Relaxed structures: Pnma SrH2(001) on F-43m CdS(110)

5 cells of SrH2(001) on 5 of CdS(110), with [1-10] along [1-1-2]; the film is strained by +3.3% and −2.9% in the plane and +0.0% along its normal. The learned potential PET-MAD placed the film on the substrate, for up to three pairs of terminations. DFT then relaxed up to 6 Å on each side of the interface, with the rest of the substrate held and the rest of the film rigid, and the same atoms of each slab alone.

The interface (55 Cd, 100 H, 55 S and 50 Sr atoms), relaxed in r2SCAN+rVV10:
260
Lattice="4.1451 5.862 0 -12.4352 11.7241 0 0 0 53.76" pbc="T T F"
S -6.21 7.452 7.207
S -2.065 7.452 7.207
S 2.08 7.452 7.207
S -10.355 13.314 7.207
S -6.21 13.314 7.207
Cd 0.007 0.443 7.856
Cd -4.138 6.305 7.856
Cd 0.007 6.305 7.856
Cd -8.283 12.167 7.856
Cd -4.138 12.167 7.856
Cd -2.068 2.965 9.304
Cd 2.078 2.965 9.304
Cd -6.213 8.827 9.304
Cd -2.068 8.827 9.304
Cd -6.213 14.689 9.304
S -4.14 4.418 9.473
S 0.005 4.418 9.473
S -8.285 10.28 9.473
S -4.14 10.28 9.473
S -8.285 16.142 9.473
S -6.214 7.373 11.444
S -2.069 7.373 11.444
S 2.076 7.373 11.444
S -10.359 13.235 11.444
S -6.214 13.235 11.444
Cd 0.003 0.048 11.539
Cd -4.142 5.91 11.539
Cd 0.003 5.91 11.539
Cd -8.287 11.772 11.539
Cd -4.142 11.772 11.539
Cd -2.072 2.931 13.549
Cd 2.072 2.931 13.549
S -4.145 4.396 13.549
S 0 4.396 13.549
Cd -6.218 8.793 13.549
Cd -2.073 8.793 13.549
S -8.29 10.258 13.549
S -4.145 10.258 13.549
Cd -6.218 14.655 13.549
S -8.29 16.121 13.549
Cd 0 0 15.621
Cd -4.145 5.862 15.621
Cd 0 5.862 15.621
S -6.218 7.327 15.621
S -2.073 7.327 15.621
S 2.072 7.327 15.621
Cd -8.29 11.724 15.621
Cd -4.145 11.724 15.621
S -10.363 13.19 15.621
S -6.218 13.19 15.621
Cd -2.072 2.931 17.694
Cd 2.072 2.931 17.694
S -4.145 4.396 17.694
S 0 4.396 17.694
Cd -6.218 8.793 17.694
Cd -2.073 8.793 17.694
S -8.29 10.258 17.694
S -4.145 10.258 17.694
Cd -6.218 14.655 17.694
S -8.29 16.121 17.694
Cd 0 0 19.766
Cd -4.145 5.862 19.766
Cd 0 5.862 19.766
S -6.218 7.327 19.766
S -2.073 7.327 19.766
S 2.072 7.327 19.766
Cd -8.29 11.724 19.766
Cd -4.145 11.724 19.766
S -10.363 13.19 19.766
S -6.218 13.19 19.766
Cd -2.072 2.931 21.839
Cd 2.072 2.931 21.839
S -4.145 4.396 21.839
S 0 4.396 21.839
Cd -6.218 8.793 21.839
Cd -2.073 8.793 21.839
S -8.29 10.258 21.839
S -4.145 10.258 21.839
Cd -6.218 14.655 21.839
S -8.29 16.121 21.839
S -2.142 7.248 23.832
Cd -4.226 5.841 23.875
Cd -0.013 5.884 23.901
S 2.113 7.276 23.858
S -6.241 7.356 23.933
Cd -8.333 11.737 23.887
Cd -4.168 11.73 23.926
Cd -12.329 11.76 23.89
S -6.257 13.175 23.903
S -10.32 13.319 23.965
S -4.277 4.08 25.703
Cd -1.994 2.918 25.882
Cd 2.192 3.301 25.857
Cd -2.323 8.609 25.941
Cd -6.199 8.89 25.95
S -8.409 10.144 25.876
S -0.041 4.524 26.066
S -4.142 10.366 26.081
Cd -6.333 14.502 26.068
S -8.093 16.37 26.103
Cd -4.552 5.603 27.595
Cd -8.607 11.714 27.761
S 2.099 7.315 27.934
Cd 0.363 0.529 28.023
Cd -0.303 6.147 28.014
S -2.568 7.174 27.976
S -6.361 12.949 28.042
S -10.093 13.765 28.006
S -6.264 7.542 28.092
Cd -4.098 11.823 28.218
H -4.862 4.689 29.222
H -8.766 11.194 29.583
H -11.993 11.685 29.807
H 0.107 6.35 29.881
H -4.163 11.069 29.933
Sr 2.239 5.142 30.217
Sr 0.945 8.861 30.171
Sr -6.655 9.925 30.155
Sr -8.112 13.757 30.342
H -0.933 3.948 30.446
Sr -4.58 6.886 30.53
H -5.843 14.654 30.606
H -2.351 7.691 30.808
H -10.272 14.689 30.852
H -6.727 7.829 31.165
H -6.8 12 31.419
H -3.402 5.028 31.497
H 2.248 7.246 31.453
H -4.835 9.025 31.465
H -8.332 15.827 31.532
Sr -10.285 10.738 31.797
Sr 0.265 2.396 31.895
Sr -1.215 5.956 31.862
Sr -2.684 9.67 31.856
Sr -4.67 13.054 31.86
H 1.115 4.917 32.448
H -0.292 8.443 32.382
H -7.969 9.72 32.379
H -9.347 12.964 32.427
H -5.833 5.938 32.455
H 0.014 0.248 33.319
H -1.625 3.668 33.333
H -3.336 7.27 33.273
H -4.912 10.842 33.324
H -6.622 14.246 33.294
Sr -5.807 8.347 33.69
Sr -7.471 11.833 33.833
Sr -9.132 15.35 33.757
Sr -4.082 4.821 33.872
Sr 1.632 7.139 33.851
H 1.071 2.72 34.12
H -9.734 10.927 34.138
H -3.878 13.292 34.101
H -0.616 6.247 34.156
H -2.195 9.773 34.157
H 1.977 5.17 35.151
H -5.485 6.342 35.151
H 0.318 8.687 35.151
H -7.143 9.859 35.151
H -8.801 13.377 35.151
Sr -0.272 4.261 35.443
Sr -1.93 7.779 35.443
Sr -9.391 8.951 35.443
Sr -3.588 11.296 35.443
Sr -11.049 12.468 35.443
H -1.102 1.832 35.936
H -2.76 5.349 35.936
H -4.418 8.866 35.936
H -6.076 12.383 35.936
H -7.734 15.9 35.936
H 1.797 3.006 36.97
H 0.139 6.523 36.97
H -7.322 7.696 36.97
H -1.519 10.04 36.97
H -8.98 11.213 36.97
Sr -3.174 3.09 37.465
Sr 2.629 5.434 37.465
Sr -4.832 6.607 37.465
Sr -6.49 10.124 37.465
Sr -8.148 13.641 37.465
H -0.925 3.997 37.756
H -2.583 7.514 37.756
H -4.241 11.032 37.756
H -11.702 12.204 37.756
H -5.899 14.549 37.756
H -3.475 5.076 38.793
H 2.328 7.421 38.793
H -5.133 8.593 38.793
H -6.791 12.111 38.793
H -8.449 15.628 38.793
Sr 0.432 2.466 39.087
Sr -1.226 5.983 39.087
Sr -2.884 9.5 39.087
Sr -10.345 10.672 39.087
Sr -4.542 13.017 39.087
H 1.269 4.896 39.584
H -6.193 6.069 39.584
H -0.389 8.414 39.584
H -7.851 9.586 39.584
H -9.508 13.103 39.584
H 0.025 0.205 40.61
H -1.633 3.722 40.61
H -3.291 7.239 40.61
H -4.949 10.756 40.61
H -6.607 14.274 40.61
Sr -4.126 4.81 41.109
Sr 1.677 7.154 41.109
Sr -5.784 8.327 41.109
Sr -7.442 11.844 41.109
Sr -9.1 15.361 41.109
H 1.086 2.731 41.4
H -0.572 6.248 41.4
H -2.23 9.766 41.4
H -9.691 10.938 41.4
H -3.888 13.283 41.4
H 1.983 5.169 42.422
H -5.478 6.341 42.422
H 0.325 8.686 42.422
H -7.136 9.859 42.422
H -8.794 13.376 42.422
Sr -0.274 4.253 42.688
Sr -1.932 7.771 42.688
Sr -9.394 8.943 42.688
Sr -3.59 11.288 42.688
Sr -11.052 12.46 42.688
H -1.081 1.822 43.172
H -2.739 5.339 43.172
H -4.397 8.856 43.172
H -6.055 12.373 43.172
H -7.713 15.891 43.172
H 1.8 3.011 44.156
H 0.142 6.529 44.156
H -7.319 7.701 44.156
H -1.516 10.046 44.156
H -8.977 11.218 44.156
Sr -3.204 3.083 44.796
Sr 2.599 5.428 44.796
Sr -4.862 6.6 44.796
Sr -6.52 10.117 44.796
Sr -8.178 13.634 44.796
H -0.98 3.968 44.954
H -2.638 7.486 44.954
H -4.296 11.003 44.954
H -11.757 12.175 44.954
H -5.954 14.52 44.954
H -3.371 5.125 46.124
H 2.432 7.47 46.124
H -5.029 8.642 46.124
H -6.687 12.159 46.124
H -8.345 15.677 46.124
Sr 0.52 2.49 46.186
Sr -1.138 6.007 46.186
Sr -2.796 9.524 46.186
Sr -10.257 10.696 46.186
Sr -4.454 13.041 46.186
H 0.906 4.794 46.618
H -0.752 8.311 46.618
H -8.213 9.483 46.618
H -2.41 11.828 46.618
H -9.871 13.001 46.618

The strained slab of Pnma SrH2(001) alone (100 H and 50 Sr atoms), relaxed in r2SCAN+rVV10:
150
Lattice="4.1451 5.862 0 -12.4352 11.7241 0 0 0 30.24" pbc="T T F"
H 2.132 3.121 6.766
H 0.474 6.638 6.767
H -6.987 7.811 6.766
H -1.184 10.155 6.766
H -8.644 11.328 6.767
Sr -3.266 3.086 7.218
H -1.028 3.966 7.228
Sr 2.536 5.431 7.217
Sr -4.925 6.603 7.217
H -2.687 7.483 7.228
Sr -6.582 10.121 7.218
H -4.344 11.001 7.228
H -11.806 12.173 7.227
Sr -8.24 13.638 7.218
H -6.002 14.518 7.228
H -3.437 5.126 8.426
H 2.367 7.471 8.427
H -5.095 8.643 8.426
H -6.752 12.161 8.427
H -8.411 15.678 8.427
Sr 0.456 2.49 8.593
Sr -1.202 6.008 8.593
Sr -2.86 9.524 8.593
Sr -10.321 10.697 8.593
Sr -4.518 13.042 8.592
H 1.253 4.916 9.233
H -6.209 6.088 9.233
H -0.406 8.433 9.233
H -7.866 9.605 9.234
H -9.525 13.123 9.233
H -0.008 0.242 10.167
H -1.667 3.76 10.167
H -3.324 7.277 10.167
H -4.982 10.794 10.167
H -6.641 14.311 10.167
Sr -4.13 4.845 10.709
Sr 1.673 7.19 10.709
Sr -5.788 8.362 10.709
Sr -7.446 11.879 10.709
Sr -9.104 15.397 10.709
H 1.068 2.755 10.95
H -0.59 6.272 10.95
H -2.248 9.789 10.95
H -9.709 10.962 10.95
H -3.906 13.306 10.949
H 1.97 5.196 11.989
H -5.492 6.369 11.989
H 0.311 8.713 11.989
H -7.15 9.886 11.989
H -8.808 13.403 11.989
Sr -0.279 4.288 12.282
Sr -1.937 7.805 12.282
Sr -9.398 8.977 12.282
Sr -3.595 11.322 12.282
Sr -11.056 12.495 12.282
H -1.109 1.858 12.775
H -2.767 5.375 12.775
H -4.425 8.893 12.775
H -6.083 12.41 12.775
H -7.741 15.927 12.775
H 1.79 3.032 13.808
H 0.132 6.55 13.808
H -7.329 7.722 13.808
H -1.526 10.067 13.808
H -8.987 11.239 13.808
Sr -3.181 3.116 14.303
Sr 2.622 5.461 14.303
Sr -4.839 6.633 14.303
Sr -6.497 10.15 14.303
Sr -8.155 13.668 14.303
H -0.932 4.024 14.594
H -2.59 7.541 14.594
H -4.248 11.058 14.594
H -11.709 12.23 14.594
H -5.906 14.575 14.594
H -3.482 5.103 15.631
H 2.321 7.447 15.631
H -5.14 8.62 15.631
H -6.798 12.137 15.631
H -8.456 15.654 15.631
Sr 0.425 2.492 15.925
Sr -1.233 6.009 15.925
Sr -2.891 9.527 15.925
Sr -10.352 10.699 15.925
Sr -4.549 13.044 15.925
H 1.262 4.923 16.422
H -6.2 6.095 16.422
H -0.396 8.44 16.422
H -7.857 9.613 16.422
H -9.515 13.13 16.422
H 0.018 0.231 17.448
H -1.64 3.748 17.448
H -3.298 7.266 17.448
H -4.956 10.783 17.448
H -6.614 14.3 17.448
Sr -4.133 4.836 17.947
Sr 1.67 7.181 17.947
Sr -5.791 8.353 17.947
Sr -7.449 11.87 17.947
Sr -9.107 15.388 17.947
H 1.079 2.758 18.238
H -0.579 6.275 18.238
H -2.237 9.792 18.238
H -9.698 10.964 18.238
H -3.895 13.309 18.238
H 1.976 5.195 19.26
H -5.485 6.368 19.26
H 0.318 8.713 19.26
H -7.143 9.885 19.26
H -8.801 13.402 19.26
Sr -0.281 4.28 19.527
Sr -1.939 7.797 19.527
Sr -9.4 8.97 19.527
Sr -3.597 11.314 19.527
Sr -11.059 12.487 19.527
H -1.087 1.848 20.01
H -2.745 5.365 20.01
H -4.404 8.883 20.01
H -6.062 12.4 20.01
H -7.72 15.917 20.01
H 1.793 3.038 20.994
H 0.135 6.555 20.994
H -7.326 7.727 20.994
H -1.523 10.072 20.994
H -8.984 11.245 20.994
Sr -3.211 3.109 21.634
Sr 2.592 5.454 21.634
Sr -4.869 6.626 21.634
Sr -6.527 10.143 21.634
Sr -8.185 13.661 21.634
H -0.987 3.995 21.792
H -2.645 7.512 21.792
H -4.303 11.029 21.792
H -11.764 12.201 21.792
H -5.961 14.546 21.792
H -1.72 1.634 22.962
Sr 0.513 2.516 23.025
H -3.378 5.152 22.962
Sr -1.145 6.033 23.025
H -5.036 8.669 22.962
Sr -2.803 9.55 23.025
Sr -10.264 10.723 23.025
H -6.694 12.186 22.962
Sr -4.461 13.068 23.025
H -8.352 15.703 22.962
H 0.899 4.82 23.456
H -0.759 8.338 23.456
H -8.22 9.51 23.456
H -2.417 11.855 23.456
H -9.878 13.027 23.456
